Relaxed structures from a DFT study of these cases:
- V (Im-3m)
- pseudomorphic V on Ni(111)

They can include metastable forms and reference structures, such as a clean host or a free molecule. Learned potentials proposed many of the starting structures, and made any amorphous part.

Whole layers (Ni8V, net moment 5.5 μB), relaxed in r2SCAN+rVV10 with the first 2 atoms held:
9
Lattice="2.4508 0 0 1.2254 2.1224 0 0 0 36" pbc="T T F"
Ni 1.225 0.708 2
Ni 2.451 1.415 4.001
Ni 2.451 0.001 6.001
Ni 1.225 0.708 8.008
Ni 2.45 1.416 10.009
Ni 2.45 0.002 12.005
Ni 1.224 0.71 14.004
Ni 2.449 1.418 16.04
V 2.449 0.003 18.132

Whole layers (Ni8V, net moment 5.5 μB), relaxed in r2SCAN+rVV10 with the first 2 atoms held:
9
Lattice="2.4508 0 0 1.2254 2.1224 0 0 0 36" pbc="T T F"
Ni 1.225 0.708 2
Ni 2.451 1.415 4.001
Ni 0.001 0 6.001
Ni 1.226 0.708 8.006
Ni 2.452 1.415 10.006
Ni 0.001 0 12.003
Ni 1.227 0.708 13.999
Ni 2.453 1.415 16.032
V 1.227 0.707 18.117

Whole layers (Ni8V, net moment 4.6 μB), relaxed in PBEsol with the first 2 atoms held:
9
Lattice="2.4489 0 0 1.2244 2.1208 0 0 0 35.9719" pbc="T T F"
Ni 1.224 0.707 1.998
Ni 2.449 1.414 3.998
Ni 2.448 0 5.993
Ni 1.224 0.707 7.993
Ni 2.448 1.414 9.992
Ni 2.448 0 11.989
Ni 1.223 0.707 13.985
Ni 2.447 1.414 16.021
V 1.223 0.707 18.082

Whole layers (Ni8V, net moment 4.5 μB), relaxed in rev-vdW-DF2 with the first 2 atoms held:
9
Lattice="2.473 0 0 1.2365 2.1416 0 0 0 36.3262" pbc="T T F"
Ni 1.236 0.714 2.018
Ni 2.473 1.428 4.037
Ni 0 0 6.052
Ni 1.237 0.714 8.073
Ni 2.473 1.428 10.092
Ni 0 0 12.11
Ni 1.237 0.714 14.127
Ni 2.474 1.428 16.186
V 1.237 0.714 18.259

Whole layers (Ni8V, net moment 4.9 μB), relaxed in RPBE with the first 2 atoms held:
9
Lattice="2.5128 0 0 1.2564 2.1761 0 0 0 36.9108" pbc="T T F"
Ni 1.256 0.725 2.051
Ni 2.513 1.451 4.102
Ni 2.512 0 6.148
Ni 1.254 0.726 8.201
Ni 2.51 1.451 10.252
Ni 2.509 0.001 12.301
Ni 1.251 0.726 14.349
Ni 2.506 1.452 16.443
V 1.248 0.726 18.54

Whole layers (Ni8V2, net moment 5.1 μB), relaxed in r2SCAN+rVV10 with the first 2 atoms held:
10
Lattice="2.4508 0 0 1.2254 2.1224 0 0 0 36" pbc="T T F"
Ni 1.225 0.708 2
Ni 2.451 1.415 4.001
Ni 0.001 0.001 6.002
Ni 1.227 0.709 8.008
Ni 2.453 1.417 10.009
Ni 0.003 0.003 12.006
Ni 1.228 0.711 14.004
Ni 2.454 1.419 16.043
V 1.229 0.712 18.123
V 2.455 1.422 20.493

Whole layers (Ni8V2, net moment 5 μB), relaxed in r2SCAN+rVV10 with the first 2 atoms held:
10
Lattice="2.4508 0 0 1.2254 2.1224 0 0 0 36" pbc="T T F"
Ni 1.225 0.708 2
Ni 2.451 1.415 4.001
Ni 0.001 0.001 6.002
Ni 1.228 0.709 8.009
Ni 2.454 1.417 10.011
Ni 0.005 0.002 12.009
Ni 1.232 0.71 14.007
Ni 2.459 1.417 16.046
V 1.235 0.709 18.135
V 2.462 0.024 20.511

Whole layers (Ni8V2, net moment 5.5 μB), relaxed in r2SCAN+rVV10 with the first 2 atoms held:
10
Lattice="2.4508 0 0 1.2254 2.1224 0 0 0 36" pbc="T T F"
Ni 1.225 0.708 2
Ni 2.451 1.415 4.001
Ni 0.001 0 6.002
Ni 1.226 0.707 8.009
Ni 2.452 1.414 10.011
Ni 1.226 2.121 12.008
Ni 1.226 0.706 14.006
Ni 2.44 1.407 16.045
V 1.201 0.691 18.125
V 3.012 1.736 20.407

Whole layers (Ni8V2, net moment 4.3 μB), relaxed in PBEsol with the first 2 atoms held:
10
Lattice="2.4489 0 0 1.2244 2.1208 0 0 0 35.9719" pbc="T T F"
Ni 1.224 0.707 1.998
Ni 2.449 1.414 3.998
Ni 2.448 0.001 5.993
Ni 1.223 0.709 7.993
Ni 2.447 1.417 9.992
Ni 2.445 0.004 11.99
Ni 1.218 0.711 13.989
Ni 2.434 1.415 16.027
V 1.206 0.708 18.084
V 3.005 1.747 20.356

Whole layers (Ni8V2, net moment 4.3 μB), relaxed in rev-vdW-DF2 with the first 2 atoms held:
10
Lattice="2.473 0 0 1.2365 2.1416 0 0 0 36.3262" pbc="T T F"
Ni 1.236 0.714 2.018
Ni 2.473 1.428 4.037
Ni 0.001 0.001 6.051
Ni 1.238 0.715 8.071
Ni 2.475 1.429 10.09
Ni 0.002 0.002 12.107
Ni 1.238 0.715 14.126
Ni 2.469 1.426 16.185
V 1.229 0.71 18.254
V 3.051 1.762 20.529

Whole layers (Ni8V2, net moment 4.7 μB), relaxed in RPBE with the first 2 atoms held:
10
Lattice="2.5128 0 0 1.2564 2.1761 0 0 0 36.9108" pbc="T T F"
Ni 1.256 0.725 2.051
Ni 2.513 1.451 4.102
Ni 1.256 2.176 6.148
Ni 1.255 0.725 8.201
Ni 2.511 1.45 10.253
Ni 3.766 2.174 12.302
Ni 1.252 0.722 14.353
Ni 2.5 1.442 16.449
V 1.235 0.712 18.545
V 3.093 1.785 20.834

Whole layers (Ni8V3, net moment 5.3 μB), relaxed in r2SCAN+rVV10 with the first 2 atoms held:
11
Lattice="2.4508 0 0 1.2254 2.1224 0 0 0 36" pbc="T T F"
Ni 1.225 0.708 2
Ni 2.451 1.415 4.001
Ni 0.001 0 6.002
Ni 1.226 0.708 8.008
Ni 2.452 1.416 10.01
Ni 0.001 0.001 12.007
Ni 1.226 0.708 14.005
Ni 2.441 1.41 16.044
V 1.195 0.69 18.125
V 3.014 1.741 20.445
V 1.167 0.676 22.734

Whole layers (Ni8V3, net moment 5.4 μB), relaxed in r2SCAN+rVV10 with the first 2 atoms held:
11
Lattice="2.4508 0 0 1.2254 2.1224 0 0 0 36" pbc="T T F"
Ni 1.225 0.708 2
Ni 2.451 1.415 4.001
Ni 0 0 6.002
Ni 1.226 0.708 8.008
Ni 2.452 1.415 10.01
Ni 0.001 0 12.007
Ni 1.227 0.708 14.005
Ni 2.459 1.414 16.043
V 1.243 0.712 18.126
V 1.864 1.772 20.456
V 3.092 1.776 22.759

Whole layers (Ni8V3, net moment 5.4 μB), relaxed in r2SCAN+rVV10 with the first 2 atoms held:
11
Lattice="2.4508 0 0 1.2254 2.1224 0 0 0 36" pbc="T T F"
Ni 1.225 0.708 2
Ni 2.451 1.415 4.001
Ni 0.002 0 6.002
Ni 1.229 0.707 8.008
Ni 2.455 1.415 10.01
Ni 0.005 0 12.007
Ni 1.231 0.707 14.005
Ni 2.452 1.41 16.043
V 1.225 0.694 18.127
V 3.056 1.746 20.458
V 2.445 0.679 22.762

Whole layers (Ni8V3, net moment 5.4 μB), relaxed in r2SCAN+rVV10 with the first 2 atoms held:
11
Lattice="2.4508 0 0 1.2254 2.1224 0 0 0 36" pbc="T T F"
Ni 1.225 0.708 2
Ni 2.451 1.415 4.001
Ni 2.45 0.001 6.002
Ni 1.224 0.709 8.008
Ni 2.45 1.417 10.01
Ni 2.449 0.002 12.007
Ni 1.223 0.711 14.006
Ni 2.443 1.417 16.044
V 1.208 0.715 18.127
V 3.037 1.777 20.458
V 1.809 1.782 22.76

Whole layers (Ni8V3, net moment 4.3 μB), relaxed in PBEsol with the first 2 atoms held:
11
Lattice="2.4489 0 0 1.2244 2.1208 0 0 0 35.9719" pbc="T T F"
Ni 1.224 0.707 1.998
Ni 2.449 1.414 3.998
Ni 0 0 5.993
Ni 1.225 0.708 7.993
Ni 2.45 1.415 9.993
Ni 0.002 0.002 11.99
Ni 1.228 0.709 13.99
Ni 2.458 1.414 16.027
V 1.24 0.712 18.089
V 1.868 1.768 20.413
V 3.093 1.772 22.703

Whole layers (Ni8V3, net moment 4.3 μB), relaxed in rev-vdW-DF2 with the first 2 atoms held:
11
Lattice="2.473 0 0 1.2365 2.1416 0 0 0 36.3262" pbc="T T F"
Ni 1.236 0.714 2.018
Ni 2.473 1.428 4.037
Ni 2.472 0 6.052
Ni 1.235 0.714 8.072
Ni 2.471 1.428 10.092
Ni 2.47 0 12.109
Ni 1.234 0.714 14.129
Ni 2.473 1.426 16.189
V 1.241 0.716 18.264
V 1.872 1.784 20.593
V 3.11 1.789 22.891

Whole layers (Ni8V3, net moment 4.7 μB), relaxed in RPBE with the first 2 atoms held:
11
Lattice="2.5128 0 0 1.2564 2.1761 0 0 0 36.9108" pbc="T T F"
Ni 1.256 0.725 2.051
Ni 2.513 1.451 4.102
Ni 1.257 2.176 6.148
Ni 1.257 0.725 8.201
Ni 2.514 1.45 10.253
Ni 1.258 2.175 12.302
Ni 1.26 0.724 14.352
Ni 2.52 1.447 16.448
V 1.27 0.726 18.549
V 1.908 1.814 20.897
V 3.167 1.819 23.209

Whole layers (Ni8V, net moment 5.4 μB), relaxed in r2SCAN+rVV10 with the first 2 atoms held:
9
Lattice="2.4508 0 0 1.2254 2.1224 0 0 0 36" pbc="T T F"
Ni 1.225 0.708 2
Ni 2.451 1.415 4.001
Ni 0 0 6.002
Ni 1.225 0.707 8.008
Ni 2.451 1.415 10.006
Ni 1.225 2.122 12.005
Ni 1.225 0.707 14.039
V 2.451 1.414 16.158
Ni 1.225 2.121 18.215

Whole layers (Ni8V, net moment 5.4 μB), relaxed in r2SCAN+rVV10 with the first 2 atoms held:
9
Lattice="2.4508 0 0 1.2254 2.1224 0 0 0 36" pbc="T T F"
Ni 1.225 0.708 2
Ni 2.451 1.415 4.001
Ni 2.449 0.001 6.002
Ni 1.223 0.71 8.008
Ni 2.447 1.419 10.005
Ni 2.446 0.005 12.004
Ni 1.219 0.714 14.039
V 2.443 1.423 16.146
Ni 1.217 0.716 18.19

Whole layers (Ni8V, net moment 3.8 μB), relaxed in PBEsol with the first 2 atoms held:
9
Lattice="2.4489 0 0 1.2244 2.1208 0 0 0 35.9719" pbc="T T F"
Ni 1.224 0.707 1.998
Ni 2.449 1.414 3.998
Ni 1.225 2.12 5.993
Ni 1.225 0.706 7.993
Ni 2.45 1.413 9.99
Ni 1.226 2.119 11.99
Ni 1.227 0.705 14.028
V 2.452 1.41 16.1
Ni 1.227 0.704 18.125

Whole layers (Ni8V, net moment 3.8 μB), relaxed in rev-vdW-DF2 with the first 2 atoms held:
9
Lattice="2.473 0 0 1.2365 2.1416 0 0 0 36.3262" pbc="T T F"
Ni 1.236 0.714 2.018
Ni 2.473 1.428 4.037
Ni 2.473 0 6.052
Ni 1.236 0.715 8.072
Ni 2.472 1.429 10.088
Ni 2.471 0.002 12.109
Ni 1.234 0.717 14.169
V 2.47 1.431 16.252
Ni 1.233 0.717 18.29

Whole layers (Ni8V, net moment 4.2 μB), relaxed in RPBE with the first 2 atoms held:
9
Lattice="2.5128 0 0 1.2564 2.1761 0 0 0 36.9108" pbc="T T F"
Ni 1.256 0.725 2.051
Ni 2.513 1.451 4.102
Ni 0 0 6.148
Ni 1.256 0.726 8.201
Ni 2.513 1.451 10.25
Ni 2.513 0 12.301
Ni 1.256 0.726 14.395
V 2.513 1.451 16.508
Ni 1.256 0.725 18.567
